Relaxed surfaces of IrNiGe2 (P21/m)

Miller indices refer to the conventional cell with roughly a = 5.4 Å, b = 3.5 Å, c = 6.1 Å, beta = 90.5°. A slab's termination, or an adsorbate's site, needn't be the most stable one. Unless it was free, the lattice is the bulk crystal's, which may come from another functional.

A (011) slab (12 Ge, 6 Ir and 6 Ni atoms), relaxed in RPBE:
24
Lattice="5.3667 0 0 0.0136 7.2386 0 0 0 22.8079" pbc="T T F"
Ge 3.563 0.908 7.269
Ge 4.302 4.541 7.477
Ir 5.303 2.425 8.19
Ni 2.593 6.102 8.209
Ir 5.272 6.633 8.327
Ni 2.662 2.949 8.366
Ge 1.072 4.521 9.227
Ge 1.628 0.918 9.253
Ge 3.765 6.304 10.306
Ge 4.233 2.711 10.395
Ir 0.005 0.658 11.302
Ni 2.678 4.344 11.324
Ni 2.702 1.033 11.483
Ir 0.009 4.719 11.505
Ge 1.147 2.666 12.413
Ge 1.629 6.312 12.502
Ge 4.308 0.856 13.581
Ge 3.753 4.46 13.555
Ni 2.719 2.428 14.442
Ir 0.122 5.983 14.481
Ir 0.077 2.952 14.618
Ni 2.801 6.514 14.599
Ge 1.079 0.837 15.331
Ge 1.817 4.469 15.538

A (011) slab with H added as an adsorbate (12 Ge, 1 H, 6 Ir and 6 Ni atoms), relaxed in RPBE with the first 14 atoms held:
25
Lattice="5.3667 0 0 0.0136 7.2386 0 0 0 22.8079" pbc="T T F"
Ge 3.563 0.908 6.019
Ge 4.302 4.541 6.227
Ir 5.303 2.425 6.94
Ni 2.593 6.102 6.959
Ni 2.662 2.949 7.116
Ir 5.272 6.633 7.077
Ge 1.628 0.918 8.003
Ge 1.072 4.521 7.977
Ge 4.233 2.711 9.145
Ge 3.765 6.304 9.056
Ir 0.005 0.658 10.052
Ni 2.678 4.344 10.074
Ni 2.702 1.033 10.233
Ir 0.009 4.719 10.255
Ge 1.152 2.673 11.214
Ge 1.627 6.315 11.251
Ge 4.259 0.838 12.302
Ge 3.741 4.451 12.281
Ir 0.083 5.994 13.204
Ni 2.703 2.461 13.298
Ni 2.77 6.464 13.363
Ir 0.021 2.907 13.514
Ge 1.065 0.803 14.129
Ge 1.714 4.497 14.356
H 3.995 2.698 14.488

A (011) slab with H added as an adsorbate (12 Ge, 1 H, 6 Ir and 6 Ni atoms), relaxed in RPBE with the first 14 atoms held:
25
Lattice="5.3667 0 0 0.0136 7.2386 0 0 0 22.8079" pbc="T T F"
Ge 3.563 0.908 6.019
Ge 4.302 4.541 6.227
Ir 5.303 2.425 6.94
Ni 2.593 6.102 6.959
Ni 2.662 2.949 7.116
Ir 5.272 6.633 7.077
Ge 1.628 0.918 8.003
Ge 1.072 4.521 7.977
Ge 4.233 2.711 9.145
Ge 3.765 6.304 9.056
Ir 0.005 0.658 10.052
Ni 2.678 4.344 10.074
Ni 2.702 1.033 10.233
Ir 0.009 4.719 10.255
Ge 1.152 2.671 11.14
Ge 1.626 6.312 11.232
Ge 4.366 0.87 12.347
Ge 3.751 4.493 12.35
Ni 2.731 2.431 13.105
Ir 0.155 5.996 13.248
Ir 0.094 2.972 13.348
Ni 2.817 6.56 13.28
Ge 1.106 0.861 14.082
Ge 1.81 4.472 14.306
H 2.324 4.469 15.779
